Relaxed surfaces of SrV4O9 (P4/n)

Miller indices refer to the conventional cell with roughly a = 8.4 Å, c = 5.3 Å. A slab's termination, or an adsorbate's site, needn't be the most stable one. Unless it was free, the lattice is the bulk crystal's, which may come from another functional.

A (111) slab with O2H added as an adsorbate (HO38Sr4V16, net moment 1 μB), relaxed in r2SCAN+U with the first 16 atoms held:
59
Lattice="9.9081 0 0 2.8682 9.4839 0 0 0 25.1881" pbc="T T F"
O 5.429 8.652 6.899
O 0.865 2.038 7.555
O 4.712 5.914 7.739
V 4.525 7.706 7.81
O 7.928 0.959 8.037
O 9.347 5.645 8.441
V 9.792 1.34 8.599
O 6.785 4.111 8.709
Sr 10.541 7.982 8.694
O 3.157 8.854 8.789
V 7.01 2.206 8.937
O 8.111 8.383 8.972
V 5.492 5.462 9.387
V 8.425 4.802 9.473
O 5.251 7.527 9.625
O 8.761 2.793 9.66
O 5.585 1.767 9.635
Sr 3.275 2.456 9.817
O 11.774 6.226 9.989
V 7.093 8.001 10.17
O 0.921 1.381 10.251
O 4.436 4.614 10.301
O 7.188 6.049 10.303
V 4.195 8.979 10.498
O 10.595 9.365 10.782
O 3.198 0.066 10.857
O 9.468 4.706 11.169
V 9.921 2.785 11.276
V 11.221 5.538 11.349
O 1.767 3.621 11.47
O 8.032 8.284 11.879
O 3.485 8.525 11.887
O 6.795 3.713 12.243
V 9.884 8.876 12.163
O 4.05 2.293 12.328
O 10.327 6.984 12.335
V 4.153 0.354 12.556
O 9.387 2.091 12.639
Sr 7.972 5.866 12.812
O 2.456 5.552 12.962
O 5.675 6.61 13.013
O 6.032 0.86 13.103
V 5.731 2.901 13.168
V 2.81 3.553 13.158
V 4.226 6.154 13.656
O 10.921 8.98 13.81
O 6.043 9.472 13.785
O 4.47 4.253 13.87
V 11.339 7.011 13.999
Sr 0.685 0.402 14.156
O 1.922 2.736 14.23
O 3.287 7.34 14.596
O 6.551 2.53 14.84
V 7.092 0.877 14.852
O 10.293 6.345 15.009
O 8.707 1.285 15.728
O 6.305 0.048 15.947
O 9.297 0.15 16.403
H 11.411 9.22 16.855

A (111) slab with O2H added as an adsorbate (HO38Sr4V16, net moment 1 μB), relaxed in r2SCAN+U with the first 16 atoms held:
59
Lattice="9.9081 0 0 2.8682 9.4839 0 0 0 25.1881" pbc="T T F"
O 5.429 8.652 6.899
O 0.865 2.038 7.555
O 4.712 5.914 7.739
V 4.525 7.706 7.81
O 7.928 0.959 8.037
O 9.347 5.645 8.441
V 9.792 1.34 8.599
O 6.785 4.111 8.709
Sr 10.541 7.982 8.694
O 3.157 8.854 8.789
V 7.01 2.206 8.937
O 8.111 8.383 8.972
V 5.492 5.462 9.387
V 8.425 4.802 9.473
O 5.251 7.527 9.625
O 8.761 2.793 9.66
O 5.592 1.774 9.651
Sr 3.283 2.465 9.845
O 11.776 6.203 9.983
O 0.925 1.382 10.247
V 7.091 8 10.166
O 4.448 4.613 10.311
O 7.182 6.044 10.313
V 4.195 8.981 10.493
O 3.198 0.072 10.843
O 10.588 9.373 10.79
O 9.461 4.704 11.175
V 9.92 2.781 11.273
V 11.221 5.528 11.349
O 1.764 3.614 11.486
O 8.013 8.276 11.88
O 3.476 8.524 11.877
V 9.862 8.881 12.163
O 10.333 6.991 12.305
O 4.039 2.303 12.384
O 6.797 3.717 12.501
V 4.129 0.353 12.554
O 9.38 2.065 12.62
Sr 7.964 5.89 12.846
O 2.438 5.536 12.987
O 5.994 0.844 13.089
O 5.624 6.571 13.137
V 2.774 3.536 13.201
V 5.693 2.856 13.331
V 4.173 6.124 13.769
O 5.98 9.467 13.752
O 10.838 8.938 13.862
O 4.402 4.22 13.998
V 11.261 6.964 14.003
Sr 0.641 0.369 14.113
O 1.848 2.716 14.241
O 3.187 7.335 14.651
O 10.152 6.229 14.905
V 6.839 0.614 14.975
O 6.415 2.328 15.014
O 8.601 9.198 15.651
O 9.065 1.648 15.778
H 8.563 2.478 15.857
O 8.138 0.666 16.294

A (111) slab with OH added as an adsorbate (HO37Sr4V16, net moment 1 μB), relaxed in r2SCAN+U with the first 16 atoms held:
58
Lattice="9.9081 0 0 2.8682 9.4839 0 0 0 25.1881" pbc="T T F"
O 5.429 8.652 6.899
O 0.865 2.038 7.555
O 4.712 5.914 7.739
V 4.525 7.706 7.81
O 7.928 0.959 8.037
O 9.347 5.645 8.441
V 9.792 1.34 8.599
O 6.785 4.111 8.709
Sr 10.541 7.982 8.694
O 3.157 8.854 8.789
V 7.01 2.206 8.937
O 8.111 8.383 8.972
V 5.492 5.462 9.387
V 8.425 4.802 9.473
O 5.251 7.527 9.625
O 8.761 2.793 9.66
O 5.59 1.756 9.637
Sr 3.271 2.458 9.75
O 0.941 1.423 10.233
O 4.415 4.564 10.228
O 11.691 6.31 10.182
V 7.088 7.985 10.16
O 7.19 6.04 10.278
V 4.196 9.001 10.474
O 3.207 0.087 10.807
O 10.553 9.216 10.891
O 9.454 4.7 11.198
V 9.922 2.8 11.282
V 11.171 5.563 11.522
O 1.797 3.631 11.555
O 3.396 8.644 11.831
O 7.98 8.236 11.896
O 3.985 2.303 12.345
O 6.777 3.647 12.262
V 9.861 8.772 12.292
O 5.316 6.548 12.394
V 4.102 0.318 12.515
O 10.253 6.896 12.615
O 9.428 2.1 12.654
Sr 7.722 5.887 12.879
O 5.93 0.793 13.094
V 2.887 3.587 13.119
O 2.468 5.472 13.1
V 5.76 2.833 13.232
O 5.955 9.434 13.712
V 4.5 6.139 13.751
O 4.438 4.157 13.915
Sr 0.656 0.303 14.031
O 10.933 8.984 13.956
O 2.002 2.806 14.194
V 11.465 7.002 14.191
O 3.409 7.43 14.535
O 6.117 6.089 14.81
V 6.727 0.673 14.899
O 6.592 2.488 14.868
O 10.685 6.382 15.426
H 6.089 5.4 15.485
O 8.69 9.311 15.894

A (111) slab with OH added as an adsorbate (HO37Sr4V16, net moment 1 μB), relaxed in r2SCAN+U with the first 16 atoms held:
58
Lattice="9.9081 0 0 2.8682 9.4839 0 0 0 25.1881" pbc="T T F"
O 5.429 8.652 6.899
O 0.865 2.038 7.555
O 4.712 5.914 7.739
V 4.525 7.706 7.81
O 7.928 0.959 8.037
O 9.347 5.645 8.441
V 9.792 1.34 8.599
O 6.785 4.111 8.709
Sr 10.541 7.982 8.694
O 3.157 8.854 8.789
V 7.01 2.206 8.937
O 8.111 8.383 8.972
V 5.492 5.462 9.387
V 8.425 4.802 9.473
O 5.251 7.527 9.625
O 8.761 2.793 9.66
O 5.613 1.753 9.674
Sr 3.29 2.462 9.89
O 0.933 1.41 10.244
O 11.669 6.306 10.229
V 7.091 7.989 10.161
O 4.425 4.593 10.261
O 7.178 6.038 10.3
V 4.195 8.997 10.477
O 3.205 0.064 10.841
O 10.558 9.16 10.915
O 9.425 4.705 11.21
V 9.908 2.799 11.284
O 1.746 3.629 11.569
V 11.168 5.538 11.563
O 3.413 8.62 11.842
O 7.986 8.203 11.899
O 6.735 3.642 12.302
V 9.87 8.732 12.32
O 4.017 2.24 12.42
O 5.182 6.504 12.481
V 4.114 0.286 12.555
O 9.37 2.081 12.634
O 10.221 6.848 12.695
Sr 7.742 5.844 12.824
O 5.957 0.737 13.132
O 2.49 5.498 13.161
V 5.735 2.8 13.275
V 2.778 3.51 13.251
O 5.968 9.329 13.735
V 4.461 6.039 13.836
Sr 0.687 0.359 13.995
O 4.45 4.175 13.968
O 10.985 8.95 13.97
V 11.477 6.977 14.214
O 1.874 2.664 14.297
O 3.501 7.343 14.536
O 6.037 6.035 14.815
V 6.76 0.639 14.924
O 6.564 2.443 14.918
O 10.758 6.386 15.494
H 6.011 5.493 15.612
O 8.762 9.237 15.923

A (111) slab with O added as an adsorbate (O37Sr4V16, net moment 2 μB), relaxed in r2SCAN+U with the first 16 atoms held:
57
Lattice="9.9081 0 0 2.8682 9.4839 0 0 0 25.1881" pbc="T T F"
O 5.429 8.652 6.899
O 0.865 2.038 7.555
O 4.712 5.914 7.739
V 4.525 7.706 7.81
O 7.928 0.959 8.037
O 9.347 5.645 8.441
V 9.792 1.34 8.599
O 6.785 4.111 8.709
Sr 10.541 7.982 8.694
O 3.157 8.854 8.789
V 7.01 2.206 8.937
O 8.111 8.383 8.972
V 5.492 5.462 9.387
V 8.425 4.802 9.473
O 5.251 7.527 9.625
O 8.761 2.793 9.66
O 5.602 1.758 9.66
Sr 3.291 2.474 9.89
O 0.928 1.406 10.248
O 11.7 6.284 10.197
V 7.089 7.991 10.161
O 4.43 4.617 10.291
O 7.176 6.038 10.311
V 4.197 8.994 10.477
O 3.201 0.069 10.825
O 10.571 9.199 10.879
O 9.448 4.711 11.192
V 9.912 2.799 11.281
V 11.187 5.542 11.541
O 1.749 3.632 11.577
O 7.98 8.212 11.892
O 3.454 8.572 11.852
O 6.759 3.663 12.281
V 9.854 8.766 12.272
O 4.009 2.255 12.386
V 4.098 0.304 12.543
O 9.362 2.087 12.628
O 10.224 6.877 12.606
Sr 7.812 5.827 12.822
O 5.945 0.766 13.078
O 5.443 6.54 13.051
V 5.742 2.812 13.235
O 2.451 5.503 13.211
V 2.776 3.497 13.257
O 5.95 9.397 13.734
O 4.462 4.153 13.937
O 10.911 8.958 13.945
Sr 0.66 0.37 14.01
V 4.25 6.033 14.039
V 11.335 6.994 14.21
O 1.869 2.659 14.299
O 3.303 7.448 14.595
V 6.697 0.641 14.896
O 6.556 2.444 14.876
O 10.467 6.37 15.383
O 4.883 5.818 15.669
O 8.629 9.244 15.835

A (111) slab with O added as an adsorbate (O37Sr4V16), relaxed in r2SCAN+U with the first 16 atoms held:
57
Lattice="9.9081 0 0 2.8682 9.4839 0 0 0 25.1881" pbc="T T F"
O 5.429 8.652 6.899
O 0.865 2.038 7.555
O 4.712 5.914 7.739
V 4.525 7.706 7.81
O 7.928 0.959 8.037
O 9.347 5.645 8.441
V 9.792 1.34 8.599
O 6.785 4.111 8.709
Sr 10.541 7.982 8.694
O 3.157 8.854 8.789
V 7.01 2.206 8.937
O 8.111 8.383 8.972
V 5.492 5.462 9.387
V 8.425 4.802 9.473
O 5.251 7.527 9.625
O 8.761 2.793 9.66
O 5.591 1.757 9.64
Sr 3.273 2.459 9.744
O 0.939 1.417 10.233
O 4.416 4.568 10.231
O 11.691 6.32 10.183
V 7.089 7.989 10.161
O 7.192 6.044 10.282
V 4.199 8.998 10.476
O 3.211 0.095 10.806
O 10.578 9.229 10.869
O 9.441 4.696 11.202
V 9.922 2.796 11.281
O 1.799 3.619 11.522
V 11.151 5.558 11.509
O 3.408 8.635 11.836
O 7.998 8.257 11.884
O 6.796 3.684 12.296
V 9.889 8.788 12.273
O 4.012 2.34 12.356
O 5.312 6.532 12.449
V 4.132 0.347 12.5
O 10.252 6.912 12.614
O 9.444 2.101 12.662
Sr 7.746 5.921 12.883
O 5.97 0.817 13.058
V 2.875 3.632 13.099
O 2.356 5.431 13.108
V 5.768 2.861 13.25
O 5.991 9.454 13.703
O 4.446 4.246 13.887
V 4.726 6.156 13.939
O 10.989 8.994 13.928
Sr 0.698 0.312 14.013
O 2.022 2.816 14.174
V 11.513 7.005 14.15
O 3.508 7.377 14.491
O 6.087 6.17 14.834
V 6.739 0.654 14.87
O 6.553 2.462 14.884
O 10.76 6.441 15.421
O 8.664 9.243 15.783

A (111) slab with O added as an adsorbate (O37Sr4V16), relaxed in r2SCAN+U with the first 16 atoms held:
57
Lattice="9.9081 0 0 2.8682 9.4839 0 0 0 25.1881" pbc="T T F"
O 5.429 8.652 6.899
O 0.865 2.038 7.555
O 4.712 5.914 7.739
V 4.525 7.706 7.81
O 7.928 0.959 8.037
O 9.347 5.645 8.441
V 9.792 1.34 8.599
O 6.785 4.111 8.709
Sr 10.541 7.982 8.694
O 3.157 8.854 8.789
V 7.01 2.206 8.937
O 8.111 8.383 8.972
V 5.492 5.462 9.387
V 8.425 4.802 9.473
O 5.251 7.527 9.625
O 8.761 2.793 9.66
O 5.603 1.762 9.666
Sr 3.267 2.467 9.813
O 0.927 1.404 10.241
O 4.432 4.568 10.244
O 11.66 6.322 10.219
V 7.086 7.992 10.159
O 7.187 6.044 10.288
V 4.19 8.993 10.481
O 3.203 0.082 10.835
O 10.575 9.228 10.884
O 9.398 4.697 11.23
V 9.906 2.794 11.286
O 1.749 3.616 11.517
V 11.139 5.544 11.549
O 3.401 8.633 11.845
O 8.018 8.258 11.877
V 9.892 8.786 12.284
O 4.088 2.282 12.411
O 6.691 3.628 12.367
O 5.301 6.51 12.44
V 4.137 0.321 12.527
O 9.374 2.083 12.645
O 10.236 6.929 12.658
Sr 7.74 5.925 12.854
O 5.96 0.818 13.12
O 2.358 5.458 13.129
V 2.781 3.565 13.199
V 5.665 2.888 13.359
O 6.023 9.379 13.735
O 4.507 4.206 13.92
V 4.717 6.158 13.933
Sr 0.743 0.355 13.998
O 11.003 9.02 13.966
O 1.915 2.687 14.248
V 11.541 6.999 14.167
O 3.535 7.394 14.5
O 6.55 2.517 14.806
O 6.087 6.178 14.821
V 6.804 0.626 14.867
O 10.807 6.47 15.467
O 8.739 9.323 15.863

A (111) slab with O added as an adsorbate (O37Sr4V16), relaxed in r2SCAN+U with the first 16 atoms held:
57
Lattice="9.9081 0 0 2.8682 9.4839 0 0 0 25.1881" pbc="T T F"
O 5.429 8.652 6.899
O 0.865 2.038 7.555
O 4.712 5.914 7.739
V 4.525 7.706 7.81
O 7.928 0.959 8.037
O 9.347 5.645 8.441
V 9.792 1.34 8.599
O 6.785 4.111 8.709
Sr 10.541 7.982 8.694
O 3.157 8.854 8.789
V 7.01 2.206 8.937
O 8.111 8.383 8.972
V 5.492 5.462 9.387
V 8.425 4.802 9.473
O 5.251 7.527 9.625
O 8.761 2.793 9.66
O 5.614 1.752 9.679
Sr 3.287 2.46 9.88
O 0.93 1.406 10.246
O 4.424 4.578 10.245
O 11.657 6.329 10.237
V 7.088 7.989 10.158
O 7.185 6.043 10.288
V 4.195 8.993 10.483
O 3.206 0.068 10.847
O 10.57 9.197 10.893
O 9.398 4.699 11.227
V 9.905 2.793 11.288
O 1.745 3.63 11.549
V 11.124 5.534 11.55
O 8.016 8.227 11.877
O 3.42 8.632 11.857
V 9.881 8.756 12.289
O 4.033 2.258 12.435
O 6.763 3.64 12.355
V 4.139 0.305 12.546
O 5.252 6.459 12.463
O 9.383 2.063 12.641
O 10.234 6.894 12.707
Sr 7.698 5.884 12.847
O 5.992 0.74 13.129
V 2.789 3.561 13.238
O 2.287 5.501 13.178
V 5.732 2.822 13.312
O 6.005 9.34 13.735
O 4.46 4.234 13.942
Sr 0.757 0.398 13.999
V 4.698 6.088 13.955
O 11.048 8.906 13.957
V 11.577 7.051 14.124
O 1.914 2.689 14.289
O 3.418 7.367 14.519
O 6.056 6.192 14.839
V 6.78 0.628 14.926
O 6.527 2.406 14.963
O 10.882 6.51 15.422
O 8.804 9.172 15.891
